Relaxed crystal structures

SrTa2As2O9 (R-3m), relaxed in r2SCAN:
{"group": "R-3m", "cell": {"a": 5.497, "c": 24.131}, "sites": [["Sr", "3a", 0, 0, 0], ["As", "6c", 0, 0, 0.1312], ["Ta", "6c", 0, 0, 0.3824], ["O", "9e", 0.5, 0, 0], ["O", "18h", 0.1582, 0.3164, 0.0925]]}

SrTa2Sb2O9 (R32), relaxed in r2SCAN:
{"group": "R32", "cell": {"a": 5.59, "c": 25.717}, "sites": [["Sr", "3a", 0, 0, 0], ["Sb", "6c", 0, 0, 0.1292], ["Ta", "6c", 0, 0, 0.3781], ["O", "9d", 0.526, 0, 0], ["O", "18f", 0.1347, 0.3274, 0.0864]]}

Bi2BeTa2O9 (Cc), relaxed in r2SCAN:
{"group": "Cc", "cell": {"a": 26.135, "b": 4.924, "c": 5.529, "beta": 86.08}, "sites": [["Be", "4a", 0.003, 0.2463, 0.78], ["Bi", "4a", 0.197, 0.273, 0.9258], ["Bi", "4a", 0.8119, 0.273, 0.8868], ["Ta", "4a", 0.076, 0.2512, 0.3077], ["Ta", "4a", 0.9302, 0.2505, 0.2597], ["O", "4a", 0.0026, 0.0724, 0.2785], ["O", "4a", 0.0469, 0.4166, 0.6399], ["O", "4a", 0.959, 0.4179, 0.9172], ["O", "4a", 0.0921, 0.0623, 1.0088], ["O", "4a", 0.9125, 0.0595, 0.552], ["O", "4a", 0.1417, 0.398, 0.3036], ["O", "4a", 0.8654, 0.4026, 0.2225], ["O", "4a", 0.2761, 0.1152, 0.0549], ["O", "4a", 0.2321, 0.6154, 0.0722]]}

BeTa2Sb2O9 (C2/c), relaxed in r2SCAN:
{"group": "C2/c", "cell": {"a": 26.299, "b": 4.861, "c": 5.553, "beta": 93.91}, "sites": [["Sb", "8f", 0.1901, 0.2056, 0.3127], ["Be", "4e", 0, 0.2533, 0.25], ["Ta", "8f", 0.0727, 0.2496, 0.8194], ["O", "4e", 0, 0.5756, 0.25], ["O", "8f", 0.0436, 0.0828, 0.1388], ["O", "8f", 0.089, 0.439, 0.5357], ["O", "8f", 0.1371, 0.0879, 0.8867], ["O", "8f", 0.2256, 0.0719, 0.6219]]}
